Relaxed structures from a DFT study of W substituting for Si at the Σ11 (113)[1-10] symmetric tilt grain boundary in fluorite CoSi2

They can include metastable forms and reference structures, such as a clean host or a free molecule. Learned potentials proposed many of the starting structures, and made any amorphous part.

A periodic cell (Co60Si119W), relaxed in r2SCAN with the first 26 atoms held:
180
Lattice="9.3966 6.233 0 -5.638 6.233 0 0 0 24.167" pbc="T T T"
Si -1.751 3.025 0.036
Si 1.753 2.995 0.038
Si 3.632 9.229 0.038
Si 0.128 9.258 0.036
Si -3.774 4.719 1.103
Si 3.744 4.719 1.103
Si 0.012 4.784 1.135
Si 1.891 11.017 1.135
Si -1.89 6.442 1.382
Si 5.627 6.442 1.382
Si 0.009 0.153 1.489
Si 1.889 6.386 1.489
Si 1.903 6.186 22.574
Si 3.783 12.419 22.574
Si -1.891 6.326 22.694
Si 5.626 6.326 22.694
Co -0.003 2.228 22.853
Co 1.876 8.461 22.853
Si -3.765 4.527 23.04
Si 3.752 4.527 23.04
Si -0.001 4.692 23.037
Si 1.878 10.925 23.037
Co -3.831 6.83 24.094
Co 3.687 6.83 24.094
Co 0.06 6.886 24.142
Co 7.578 6.886 24.142
Co -1.87 4.112 2.028
Co 5.645 4.112 2.029
Co 1.871 4.047 2.052
Co 3.75 10.282 2.054
Si 1.89 1.769 2.281
Si 0.004 8.036 2.281
Si 3.766 8.003 2.282
Si 7.523 8.036 2.281
Si -0.008 3.501 3.288
Si 3.771 3.498 3.272
Si 1.869 9.735 3.288
Si 5.653 9.73 3.268
Co -1.867 7.451 3.447
Co 5.649 7.45 3.444
Co 0.007 1.223 3.477
Co 1.882 7.458 3.476
Si -1.862 5.213 4.044
Si 1.891 5.205 4.036
Si 5.648 5.211 4.046
Si 3.768 11.438 4.042
Si -3.742 6.897 4.718
Si 0.003 6.91 4.743
Si 3.773 6.891 4.709
Si 7.521 6.909 4.737
Co -3.739 4.646 5.236
Co 3.771 4.644 5.242
Co 0.016 4.656 5.254
Co 1.884 10.891 5.253
Si 0.014 2.347 5.543
Si -1.855 8.574 5.535
Si 1.883 8.582 5.54
Si 5.657 8.573 5.529
Si -1.862 4.093 6.425
Si 1.895 4.085 6.427
Si 5.648 4.09 6.438
Si 3.774 10.307 6.403
Co 1.904 1.778 6.716
Co 3.77 7.996 6.696
Co 7.529 8.027 6.746
Co 0.014 8.027 6.758
Si -3.737 5.769 7.22
Si 0.037 5.769 7.244
Si 3.769 5.758 7.233
Si 7.536 5.764 7.25
Si 0.021 1.223 7.926
Si 1.902 7.444 7.931
Si 5.645 7.458 7.931
Si -1.861 7.461 7.953
Co -1.85 5.228 8.488
Co 1.911 5.203 8.51
Co 5.647 5.233 8.495
Co 3.787 11.438 8.451
Si 3.795 9.121 8.636
Si -1.859 2.936 8.707
Si 1.927 2.89 8.665
Si 0.017 9.171 8.741
Si -3.661 4.636 9.631
Si 3.865 4.638 9.7
Si -0.041 4.674 9.676
Si 1.815 10.856 9.701
Co 1.937 8.555 9.9
Co 0.064 2.391 9.96
Co -1.876 8.551 10.017
Co 5.624 8.555 9.973
Si 0.021 0.11 10.404
Si 1.909 6.339 10.51
Si -1.819 6.203 10.587
Si 5.644 6.235 10.583
Co 3.792 10.295 10.699
Co 1.908 4.04 10.765
Si 1.902 1.589 10.942
Si 7.56 7.971 10.882
Si 0.07 7.996 10.959
Si 3.743 7.959 11.042
Co 7.643 5.861 11.857
Co -3.717 5.605 11.998
Co 0.08 5.622 12.009
Co 3.719 5.596 12.021
Si 5.892 9.522 12.007
Si 3.677 3.237 12.12
Si 0.109 3.262 12.102
W 3.629 9.964 13.096
Si 1.882 1.468 13.205
Si 0.047 7.753 13.188
Si 7.514 7.808 13.157
Si 3.717 7.49 13.301
Si 5.687 6.014 13.423
Si -1.837 6.053 13.454
Si 3.734 12.432 13.541
Si 1.832 6.024 13.561
Co 0.003 2.197 14.13
Co -1.88 8.366 14.111
Co 5.618 8.38 14.095
Co 1.884 8.278 14.271
Si 3.737 4.424 14.386
Si -3.705 4.459 14.383
Si -0.021 4.463 14.381
Si 1.716 10.567 14.453
Si -1.895 2.737 15.363
Si 1.888 2.728 15.378
Si -0.035 8.95 15.386
Co -1.901 5.029 15.538
Si 3.785 8.927 15.461
Co 3.737 11.243 15.536
Co 1.858 4.992 15.585
Co 5.591 5.038 15.552
Si -0.012 1.029 16.133
Si -1.896 7.267 16.143
Si 5.633 7.271 16.133
Si 1.852 7.224 16.219
Si -3.786 5.576 16.83
Si -0.026 5.578 16.822
Si 7.502 5.587 16.802
Si 3.739 5.562 16.856
Co 1.864 1.589 17.347
Co 7.507 7.837 17.33
Co -0.029 7.832 17.363
Co 3.75 7.819 17.375
Si -1.896 3.911 17.64
Si 1.87 3.889 17.66
Si 5.609 3.909 17.651
Si 3.753 10.147 17.652
Si -0.014 2.179 18.518
Si -1.901 8.406 18.542
Si 1.859 8.416 18.535
Si 5.637 8.403 18.537
Co -3.77 4.473 18.848
Co -0.015 4.488 18.819
Co 1.867 10.73 18.804
Co 3.746 4.468 18.87
Si -3.773 6.729 19.346
Si 7.516 6.739 19.336
Si -0.005 6.73 19.353
Si 3.747 6.723 19.358
Si -1.886 5.047 20.045
Si 1.861 5.047 20.047
Si 5.638 5.049 20.045
Si 3.743 11.282 20.039
Co -0.005 1.062 20.593
Co -1.885 7.282 20.601
Co 1.874 7.3 20.597
Co 5.639 7.286 20.598
Si 3.76 3.337 20.837
Si -0.012 3.379 20.766
Si 1.869 9.617 20.762
Si 5.64 9.576 20.828
Si 1.945 1.62 21.77
Si -0.083 7.876 21.787
Si 3.828 7.854 21.77
Si 7.437 7.876 21.787
Co 1.848 3.905 22.086
Co -1.856 3.957 22.099
Co 5.663 3.957 22.098
Co 3.728 10.14 22.081

A periodic cell (Co60Si119W), relaxed in r2SCAN with the first 26 atoms held:
180
Lattice="9.3966 6.233 0 -5.638 6.233 0 0 0 24.167" pbc="T T T"
Si -1.751 3.025 0.036
Si 1.753 2.995 0.038
Si 3.632 9.229 0.038
Si 0.128 9.258 0.036
Si -3.774 4.719 1.103
Si 3.744 4.719 1.103
Si 0.012 4.784 1.135
Si 1.891 11.017 1.135
Si -1.89 6.442 1.382
Si 5.627 6.442 1.382
Si 0.009 0.153 1.489
Si 1.889 6.386 1.489
Si 1.903 6.186 22.574
Si 3.783 12.419 22.574
Si -1.891 6.326 22.694
Si 5.626 6.326 22.694
Co -0.003 2.228 22.853
Co 1.876 8.461 22.853
Si -3.765 4.527 23.04
Si 3.752 4.527 23.04
Si -0.001 4.692 23.037
Si 1.878 10.925 23.037
Co -3.831 6.83 24.094
Co 3.687 6.83 24.094
Co 0.06 6.886 24.142
Co 7.578 6.886 24.142
Co -1.873 4.108 2.03
Co 5.644 4.108 2.031
Co 1.87 4.045 2.053
Co 3.749 10.278 2.054
Si 1.881 1.765 2.288
Si -0.002 8.031 2.285
Si 3.761 7.999 2.288
Si 7.515 8.031 2.284
Si -0.013 3.487 3.287
Si 3.768 3.486 3.272
Si 1.867 9.721 3.288
Si 5.647 9.719 3.272
Co -0.005 1.211 3.481
Co -1.875 7.439 3.45
Co 1.876 7.444 3.481
Co 5.641 7.439 3.451
Si 1.876 5.189 4.048
Si 3.756 11.422 4.047
Si -1.879 5.195 4.054
Si 5.639 5.195 4.055
Si -3.754 6.873 4.717
Si -0.007 6.886 4.74
Si 3.763 6.875 4.72
Si 7.51 6.886 4.742
Co -3.76 4.622 5.248
Co 3.758 4.623 5.249
Co -0.005 4.629 5.257
Co 1.878 10.863 5.259
Si -1.875 8.549 5.544
Si 5.642 8.549 5.546
Si -0.007 2.323 5.551
Si 1.874 8.556 5.552
Si 1.876 4.047 6.425
Si -1.885 4.051 6.436
Si 5.635 4.053 6.437
Si 3.758 10.279 6.429
Co 1.876 1.735 6.719
Co 3.757 7.969 6.726
Co -0.002 7.988 6.76
Co 7.514 7.986 6.764
Si -3.77 5.726 7.243
Si 0.003 5.731 7.247
Si 3.749 5.727 7.244
Si 7.526 5.729 7.251
Si 0.003 1.179 7.949
Si -1.888 7.411 7.944
Si 1.88 7.416 7.95
Si 5.63 7.414 7.954
Co -1.888 5.174 8.497
Co 1.873 5.168 8.499
Co 5.638 5.175 8.499
Co 3.759 11.395 8.509
Si 1.883 2.848 8.666
Si -1.886 2.887 8.737
Si -0.003 9.119 8.734
Si 3.762 9.079 8.676
Si -3.682 4.586 9.696
Si -0.076 4.611 9.672
Si 3.829 4.591 9.669
Si 1.807 10.839 9.678
Co 0.032 2.324 9.991
Co -1.905 8.503 9.996
Co 5.611 8.508 10.01
Co 1.903 8.555 10.001
Si -0.019 0.048 10.484
Si 1.854 6.281 10.483
Si -1.875 6.137 10.594
Si 5.652 6.156 10.584
Co 1.879 4.001 10.752
Co 3.757 10.23 10.771
Si 7.528 7.939 10.945
Si 1.881 1.548 10.958
Si 3.757 7.774 10.963
Si -0.002 7.93 10.953
Co -3.826 5.572 12.043
Co 0.055 5.625 11.997
Co 3.713 5.57 12.033
Co 7.6 5.641 12.001
Si 0.114 3.239 12.12
Si 3.662 3.178 12.058
Si 5.515 9.443 12.115
Si 1.999 9.481 12.123
Si 1.862 1.416 13.219
Si 0.018 7.721 13.185
Si 3.756 7.675 13.233
Si 7.544 7.761 13.176
Si 5.703 6.046 13.422
Si -1.875 6 13.457
Si 1.835 6.098 13.543
Si 3.747 12.305 13.565
Co 0.011 2.176 14.14
Co -1.882 8.323 14.117
Co 1.889 8.417 14.133
Co 5.646 8.367 14.111
W 3.76 4.455 14.294
Si -3.756 4.435 14.371
Si -0.024 4.453 14.395
Si 1.904 10.688 14.392
Si -1.884 2.742 15.365
Si 1.885 2.752 15.364
Si 0.002 8.985 15.353
Si 3.779 8.973 15.371
Co 5.645 5.042 15.531
Co -1.895 5.018 15.552
Co 1.867 5.037 15.569
Co 3.777 11.255 15.57
Si 0.003 1.043 16.139
Si -1.881 7.252 16.145
Si 1.868 7.292 16.149
Si 5.654 7.287 16.15
Si -3.752 5.585 16.843
Si -0.015 5.604 16.82
Si 3.76 5.596 16.814
Si 7.527 5.597 16.815
Co 1.887 1.619 17.338
Co 3.761 7.841 17.349
Co 7.53 7.849 17.346
Co -0.013 7.87 17.337
Si -1.884 3.916 17.641
Si 5.651 3.934 17.645
Si 3.768 10.145 17.645
Si 1.865 3.921 17.653
Si 0.008 2.194 18.523
Si -1.883 8.422 18.532
Si 1.879 8.426 18.52
Si 5.645 8.418 18.53
Co -0.009 4.504 18.824
Co 3.761 4.492 18.834
Co 1.889 10.735 18.82
Co -3.755 4.482 18.86
Si -3.765 6.741 19.334
Si 0.007 6.748 19.332
Si 3.75 6.746 19.347
Si 7.527 6.744 19.341
Si -1.877 5.061 20.049
Si 1.873 5.057 20.039
Si 5.647 5.054 20.042
Si 3.76 11.29 20.045
Co 0.003 1.07 20.594
Co -1.878 7.297 20.592
Co 1.879 7.303 20.594
Co 5.641 7.288 20.593
Si -0.009 3.387 20.767
Si 3.764 3.356 20.821
Si 1.873 9.62 20.765
Si 5.644 9.578 20.83
Si 1.95 1.625 21.765
Si -0.08 7.88 21.782
Si 3.832 7.858 21.768
Si 7.441 7.878 21.782
Co 1.851 3.91 22.081
Co -1.856 3.961 22.098
Co 5.662 3.962 22.096
Co 3.73 10.14 22.084

A periodic cell (Co60Si119W), relaxed in r2SCAN with the first 26 atoms held:
180
Lattice="9.3966 6.233 0 -5.638 6.233 0 0 0 24.167" pbc="T T T"
Si -1.751 3.025 0.036
Si 1.753 2.995 0.038
Si 3.632 9.229 0.038
Si 0.128 9.258 0.036
Si -3.774 4.719 1.103
Si 3.744 4.719 1.103
Si 0.012 4.784 1.135
Si 1.891 11.017 1.135
Si -1.89 6.442 1.382
Si 5.627 6.442 1.382
Si 0.009 0.153 1.489
Si 1.889 6.386 1.489
Si 1.903 6.186 22.574
Si 3.783 12.419 22.574
Si -1.891 6.326 22.694
Si 5.626 6.326 22.694
Co -0.003 2.228 22.853
Co 1.876 8.461 22.853
Si -3.765 4.527 23.04
Si 3.752 4.527 23.04
Si -0.001 4.692 23.037
Si 1.878 10.925 23.037
Co -3.831 6.83 24.094
Co 3.687 6.83 24.094
Co 0.06 6.886 24.142
Co 7.578 6.886 24.142
Co -1.873 4.108 2.03
Co 5.644 4.108 2.03
Co 1.87 4.044 2.053
Co 3.749 10.278 2.054
Si 1.882 1.765 2.287
Si 0 8.031 2.284
Si 3.762 7.999 2.288
Si 7.516 8.031 2.284
Si -0.012 3.487 3.287
Si 3.768 3.486 3.272
Si 1.867 9.721 3.287
Si 5.648 9.72 3.272
Co -0.003 1.211 3.482
Co -1.874 7.439 3.45
Co 1.877 7.444 3.481
Co 5.643 7.439 3.451
Si 1.878 5.189 4.047
Si 3.757 11.422 4.048
Si -1.877 5.196 4.053
Si 5.64 5.196 4.053
Si -3.752 6.875 4.719
Si -0.006 6.885 4.74
Si 3.765 6.875 4.718
Si 7.511 6.887 4.743
Co -3.756 4.624 5.247
Co 3.76 4.623 5.247
Co -0.002 4.629 5.258
Co 1.877 10.863 5.259
Si -1.873 8.549 5.543
Si 5.644 8.55 5.545
Si -0.004 2.323 5.553
Si 1.875 8.556 5.551
Si 1.88 4.046 6.425
Si -1.882 4.053 6.439
Si 5.634 4.052 6.437
Si 3.761 10.28 6.424
Co 1.882 1.737 6.722
Co 3.761 7.97 6.722
Co -0.002 7.986 6.76
Co 7.515 7.989 6.765
Si -3.763 5.727 7.243
Si 0.009 5.73 7.248
Si 3.752 5.726 7.243
Si 7.526 5.732 7.246
Si 0.006 1.183 7.946
Si 1.884 7.411 7.941
Si -1.884 7.414 7.952
Si 5.631 7.416 7.955
Co -1.879 5.176 8.501
Co 1.88 5.161 8.501
Co 5.633 5.178 8.499
Co 3.762 11.401 8.495
Si 1.889 2.847 8.671
Si -1.885 2.886 8.741
Si -0.009 9.119 8.733
Si 3.769 9.082 8.668
Si -3.679 4.592 9.691
Si -0.071 4.605 9.677
Si 3.839 4.583 9.692
Si 1.815 10.845 9.652
Co 0.03 2.32 9.994
Co -1.897 8.502 10.009
Co 5.611 8.507 10.014
Co 1.904 8.557 9.983
Si -0.022 0.05 10.478
Si 1.86 6.275 10.475
Si -1.868 6.138 10.601
Si 5.645 6.157 10.584
Co 1.883 3.995 10.762
Co 3.766 10.241 10.751
Si 1.884 1.54 10.944
Si 3.75 7.786 10.959
Si 0.012 7.929 10.957
Si 7.525 7.937 10.963
Co 0.068 5.621 11.993
Co 3.689 5.563 12.038
Co 7.579 5.63 12.005
Si 0.122 3.234 12.117
Si 3.641 3.206 12.118
Co -3.802 5.585 12.055
Si 1.971 9.443 12.057
Si 5.514 9.455 12.118
Si 1.872 1.464 13.208
Si 3.747 7.65 13.218
Si -0.002 7.696 13.189
Si 7.528 7.747 13.199
Si 5.613 6.038 13.41
Si -1.875 6.009 13.461
Si 1.865 6.048 13.56
Si 3.787 12.342 13.551
Co 0.014 2.193 14.137
Co -1.888 8.344 14.117
Co 1.881 8.364 14.136
Co 5.622 8.364 14.114
W 1.877 10.699 14.299
Si -3.739 4.431 14.385
Si 3.734 4.416 14.386
Si -0.004 4.464 14.375
Si -0.019 8.98 15.347
Si -1.889 2.74 15.36
Si 1.891 2.734 15.381
Si 3.767 8.992 15.36
Co -1.871 5.024 15.542
Co 5.619 5.036 15.532
Co 1.872 5.006 15.578
Co 3.773 11.272 15.573
Si -1.884 7.268 16.145
Si 1.878 7.25 16.14
Si 5.624 7.283 16.15
Si 0.019 1.061 16.151
Si -3.742 5.585 16.837
Si -0.006 5.595 16.82
Si 3.751 5.592 16.843
Si 7.511 5.607 16.795
Co 7.513 7.846 17.341
Co 0.003 7.859 17.328
Co 3.745 7.863 17.342
Co 1.895 1.609 17.36
Si -1.883 3.918 17.639
Si 1.884 3.908 17.648
Si 5.611 3.927 17.645
Si 3.781 10.159 17.655
Si 0.002 2.191 18.52
Si -1.869 8.421 18.536
Si 1.871 8.429 18.518
Si 5.636 8.42 18.53
Co 0 4.499 18.818
Co 1.875 10.742 18.795
Co -3.747 4.484 18.864
Co 3.753 4.486 18.863
Si -3.765 6.739 19.347
Si 0.004 6.745 19.33
Si 3.751 6.744 19.334
Si 7.523 6.749 19.344
Si 1.87 5.06 20.043
Si 5.642 5.056 20.043
Si 3.753 11.286 20.037
Si -1.866 5.058 20.05
Co -0.002 1.067 20.594
Co -1.875 7.292 20.597
Co 1.877 7.308 20.589
Co 5.641 7.29 20.592
Si 3.761 3.349 20.831
Si -0.007 3.384 20.764
Si 1.872 9.627 20.757
Si 5.645 9.58 20.832
Si 1.952 1.625 21.768
Si -0.077 7.88 21.781
Si 3.827 7.858 21.761
Si 7.437 7.878 21.787
Co 1.848 3.91 22.083
Co -1.853 3.959 22.099
Co 5.664 3.961 22.096
Co 3.728 10.142 22.081

A slab (Co60Si119W, net moment 1.2 μB), relaxed in r2SCAN with the first 26 atoms held:
180
Lattice="9.3966 6.233 0 -5.638 6.233 0 0 0 36.9" pbc="T T F"
Si 1.898 6.158 16.86
Si 3.777 12.391 16.86
Si -1.894 6.297 16.988
Si 5.623 6.297 16.988
Co -0.006 2.196 17.152
Co 1.874 8.429 17.152
Si -3.769 4.502 17.34
Si 3.748 4.502 17.34
Si -0.004 4.662 17.339
Si 1.875 10.895 17.339
Co -3.834 6.801 18.39
Co 3.683 6.801 18.39
Co 0.057 6.857 18.439
Co 7.574 6.857 18.439
Si -1.757 2.994 18.504
Si 1.75 2.966 18.503
Si 0.123 9.226 18.504
Si 3.63 9.199 18.503
Si -3.775 4.689 19.567
Si 3.742 4.689 19.567
Si 0.009 4.753 19.599
Si 1.889 10.986 19.599
Si -1.894 6.41 19.857
Si 5.624 6.41 19.857
Si 0.006 0.122 19.954
Si 1.886 6.355 19.954
Si -0.396 3.445 6.517
Si 1.758 9.523 6.476
Co 7.366 5.535 6.787
Co 0.092 5.563 6.813
Si 7.509 7.87 7.148
Si 3.62 8.006 7.242
Si 0.075 7.896 7.251
Si -1.766 6.124 7.694
Si 9.198 6.158 7.751
Si 1.956 6.208 7.896
Si 5.569 6.06 7.984
Co 5.583 8.315 8.248
Co 0.007 2.201 8.385
Co -1.858 8.4 8.391
Co 1.874 8.452 8.573
Si -3.753 4.242 8.653
Si 3.79 4.425 8.711
Si 0.007 4.475 8.774
Si 1.868 10.695 8.771
W -3.776 6.697 8.943
Si -1.908 2.717 9.528
Si 1.887 2.885 9.535
Si -0.042 8.974 9.622
Si 3.785 8.975 9.626
Co -1.903 5.007 9.927
Co 1.917 5.06 9.925
Co 3.785 11.259 9.933
Co 5.619 5.004 9.993
Si 5.621 7.274 10.331
Si -1.776 7.282 10.434
Si -0.105 1.056 10.451
Si 1.882 7.27 10.451
Si 0.004 5.57 11.123
Si 7.513 5.562 11.136
Si -3.756 5.528 11.246
Si 3.763 5.584 11.186
Co 1.879 1.583 11.523
Co 0.003 7.825 11.645
Co 3.783 7.837 11.621
Co 7.48 7.845 11.575
Si -1.878 3.882 11.945
Si 1.889 3.877 11.94
Si 5.629 3.868 11.995
Si 3.756 10.116 11.953
Si 0 2.167 12.781
Si -1.9 8.394 12.814
Si 1.891 8.398 12.816
Si 5.64 8.389 12.828
Co 0.006 4.46 13.109
Co 1.883 10.706 13.13
Co -3.76 4.443 13.184
Co 3.745 4.442 13.176
Si -3.766 6.729 13.591
Si 0.008 6.707 13.634
Si 3.755 6.712 13.619
Si 7.514 6.727 13.599
Si -1.867 5.02 14.345
Si 1.867 5.025 14.345
Si 5.64 5.025 14.35
Si 3.749 11.264 14.35
Co 0.004 1.053 14.859
Co -1.89 7.262 14.87
Co 1.879 7.276 14.883
Co 5.639 7.261 14.884
Si 3.759 3.312 15.137
Si -0.008 3.359 15.061
Si 5.643 9.543 15.139
Si 1.871 9.589 15.069
Si 1.945 1.594 16.06
Si -0.086 7.848 16.073
Si 3.829 7.827 16.063
Si 7.441 7.85 16.068
Co -1.857 3.93 16.397
Co 1.846 3.879 16.384
Co 5.659 3.926 16.399
Co 3.726 10.112 16.383
Co 1.869 4.016 20.518
Co -1.877 4.078 20.499
Co 5.641 4.079 20.499
Co 3.748 10.248 20.518
Si 1.879 1.737 20.758
Si -0.006 8 20.758
Si 3.758 7.97 20.759
Si 7.512 7.999 20.757
Si -0.013 3.453 21.745
Si 3.764 3.459 21.744
Si 1.866 9.687 21.746
Si 5.643 9.693 21.745
Co -0.004 1.18 21.95
Co -1.881 7.415 21.93
Co 1.875 7.414 21.95
Co 5.636 7.415 21.93
Si -1.888 5.171 22.52
Si 1.877 5.164 22.509
Si 5.63 5.171 22.52
Si 3.756 11.397 22.509
Si -3.758 6.849 23.203
Si 3.76 6.849 23.203
Si -0.007 6.862 23.221
Si 7.51 6.862 23.22
Co -3.765 4.594 23.724
Co -0.001 4.602 23.704
Co 3.752 4.594 23.724
Co 1.878 10.835 23.704
Si -0.01 2.302 24.013
Si -1.891 8.521 24.029
Si 1.869 8.535 24.013
Si 5.626 8.521 24.029
Si -1.874 4.028 24.89
Si 1.869 4.01 24.887
Si 5.643 4.028 24.89
Si 3.748 10.243 24.887
Co 1.843 1.705 25.224
Co 3.723 7.938 25.224
Co 0.012 7.977 25.238
Co 7.529 7.976 25.238
Si -3.77 5.706 25.711
Si 0.033 5.729 25.675
Si 3.747 5.706 25.711
Si 7.55 5.729 25.675
Si -1.886 7.408 26.418
Si 5.631 7.408 26.418
Si -0.024 1.168 26.505
Si 1.855 7.401 26.505
Co 1.842 5.126 26.946
Co -1.815 5.177 26.904
Co 5.702 5.177 26.904
Co 3.721 11.359 26.947
Si 1.808 2.825 27.175
Si -1.876 2.876 27.232
Si 0.004 9.109 27.232
Si 3.687 9.058 27.175
Si -3.681 4.613 28.012
Si 3.836 4.613 28.012
Si -0.068 4.551 28.167
Si 1.812 10.785 28.167
Co -1.944 8.6 28.337
Co 5.573 8.6 28.337
Co -0.043 2.3 28.575
Co 1.837 8.533 28.575
Si 0.01 0.061 28.933
Si -1.862 6.331 28.938
Si 1.89 6.294 28.933
Si 5.655 6.332 28.938
Co 1.912 3.968 29.229
Co 3.792 10.201 29.23
Si 1.911 1.695 29.65
Si 3.79 7.928 29.65
Si -0.124 8.047 29.569
Si 7.393 8.047 29.569
Co -3.761 5.688 29.964
Co 3.756 5.688 29.964
Si 3.923 3.506 30.414
Si 5.802 9.738 30.415

A slab (Co60Si119W, net moment 1.2 μB), relaxed in r2SCAN with the first 26 atoms held:
180
Lattice="9.3966 6.233 0 -5.638 6.233 0 0 0 36.9" pbc="T T F"
Si 1.898 6.158 16.86
Si 3.777 12.391 16.86
Si -1.894 6.297 16.988
Si 5.623 6.297 16.988
Co -0.006 2.196 17.152
Co 1.874 8.429 17.152
Si -3.769 4.502 17.34
Si 3.748 4.502 17.34
Si -0.004 4.662 17.339
Si 1.875 10.895 17.339
Co -3.834 6.801 18.39
Co 3.683 6.801 18.39
Co 0.057 6.857 18.439
Co 7.574 6.857 18.439
Si -1.757 2.994 18.504
Si 1.75 2.966 18.503
Si 0.123 9.226 18.504
Si 3.63 9.199 18.503
Si -3.775 4.689 19.567
Si 3.742 4.689 19.567
Si 0.009 4.753 19.599
Si 1.889 10.986 19.599
Si -1.894 6.41 19.857
Si 5.624 6.41 19.857
Si 0.006 0.122 19.954
Si 1.886 6.355 19.954
Si -0.045 3.308 6.503
Si 1.834 9.541 6.503
Co 0.043 5.592 6.836
Co 7.56 5.593 6.836
Si 0.107 7.9 7.226
Si 7.625 7.9 7.226
Si 1.733 1.738 7.258
Si 3.613 7.971 7.258
Si -1.783 6.137 7.972
Si 5.734 6.137 7.972
Si -5.604 6.228 7.971
Si 1.913 6.227 7.971
Co -1.922 8.365 8.243
Co 5.595 8.365 8.243
Co -0.018 2.237 8.615
Co 1.861 8.47 8.614
Si -3.781 4.382 8.699
Si 3.737 4.382 8.699
Si 0.026 4.477 8.771
Si 1.905 10.711 8.771
Si -1.976 2.722 9.588
Si 1.93 2.734 9.623
Si -0.096 8.956 9.588
Si 3.81 8.967 9.623
Co -1.923 5.003 9.905
Co 1.917 5.003 9.946
Co 5.594 5.003 9.906
Co 3.797 11.236 9.946
Si -1.897 7.275 10.334
Si 5.621 7.276 10.334
Si -0.006 0.995 10.457
Si 1.873 7.229 10.457
Si -0.017 5.571 11.12
Si 7.501 5.571 11.121
Si -3.75 5.572 11.176
Si 3.768 5.572 11.176
Co 1.9 1.593 11.616
Co -0.039 7.819 11.598
Co 3.779 7.826 11.616
Co 7.478 7.819 11.599
Si -1.896 3.874 11.955
Si 1.89 3.88 11.966
Si 5.622 3.873 11.955
Si 3.769 10.113 11.966
Si -0.014 2.16 12.794
Si -1.883 8.397 12.834
Si 1.866 8.393 12.794
Si 5.634 8.397 12.834
Co -0.008 4.467 13.11
Co 1.872 10.7 13.11
Co -3.758 4.453 13.177
Co 3.759 4.452 13.177
Si -3.767 6.714 13.621
Si 0 6.716 13.613
Si 3.751 6.714 13.621
Si 7.517 6.716 13.614
Si -1.875 5.024 14.346
Si 1.865 5.026 14.338
Si 5.642 5.025 14.346
Si 3.744 11.259 14.339
Co -0.007 1.048 14.875
Co -1.88 7.261 14.884
Co 1.873 7.281 14.874
Co 5.637 7.261 14.885
Si 3.762 3.315 15.136
Si -0.011 3.357 15.059
Si 5.642 9.548 15.135
Si 1.868 9.59 15.059
Si 1.946 1.595 16.057
Si 3.825 7.828 16.057
Si 7.436 7.85 16.076
Si -0.082 7.85 16.076
Co -1.856 3.929 16.4
Co 1.845 3.88 16.38
Co 5.661 3.929 16.4
Co 3.724 10.113 16.381
Co 1.869 4.016 20.517
Co -1.875 4.079 20.497
Co 5.64 4.077 20.498
Co 3.748 10.246 20.519
Si 1.879 1.737 20.767
Si -0.011 7.998 20.757
Si 3.753 7.97 20.763
Si 7.513 7.998 20.752
Si -0.012 3.445 21.739
Si 3.763 3.462 21.745
Si 1.865 9.688 21.749
Si 5.646 9.691 21.741
Co -1.881 7.417 21.948
Co 5.641 7.41 21.92
Co -0.006 1.176 21.953
Co 1.865 7.413 21.959
Si -1.89 5.169 22.513
Si 1.883 5.157 22.508
Si 5.626 5.168 22.519
Si 3.751 11.393 22.512
Si 3.767 6.843 23.182
Si -3.768 6.853 23.219
Si -0.01 6.867 23.23
Si 7.512 6.856 23.221
Co -3.762 4.594 23.719
Co 0.001 4.586 23.691
Co 3.753 4.588 23.735
Co 1.865 10.829 23.715
Si -0.013 2.29 24.015
Si -1.89 8.529 24.033
Si 1.854 8.535 24.019
Si 5.646 8.519 24.011
Si -1.884 4.011 24.893
Si 1.877 4.012 24.914
Si 5.637 4.022 24.906
Si 3.749 10.246 24.874
Co 3.756 7.943 25.181
Co 7.531 7.969 25.242
Co 1.827 1.727 25.254
Co -0.007 7.962 25.297
Si 0.027 5.676 25.597
Si -3.779 5.687 25.709
Si 3.75 5.694 25.72
Si 7.539 5.727 25.69
Si -1.989 7.404 26.352
Si 1.974 7.391 26.386
Si 5.635 7.424 26.413
Si -0.033 1.165 26.523
Co -1.813 5.156 26.902
Co 5.67 5.214 26.939
Co 3.733 11.361 26.936
Co 1.839 5.112 26.975
Si 3.726 9.061 27.146
Si 1.851 2.803 27.246
Si -1.882 2.86 27.248
Si -0.009 9.266 27.278
W -0.028 6.897 27.864
Si -3.691 4.591 28.017
Si 3.793 4.601 28.061
Si 1.838 10.783 28.138
Si -0.058 4.447 28.293
Co 5.576 8.593 28.34
Co 1.918 8.517 28.428
Co -1.885 8.499 28.488
Co -0.06 2.255 28.611
Si 5.657 6.327 28.99
Si 9.346 6.259 28.953
Si -2.004 6.205 29.152
Co 3.769 10.161 29.219
Co 1.945 3.864 29.285
Si 1.804 6.203 29.313
Si 7.367 8.004 29.604
Si 1.857 1.624 29.719
Si 3.775 7.911 29.655
Co -3.866 5.605 30.023
Co 3.77 5.66 30.027
Si 3.927 3.486 30.381
Si 5.757 9.665 30.446
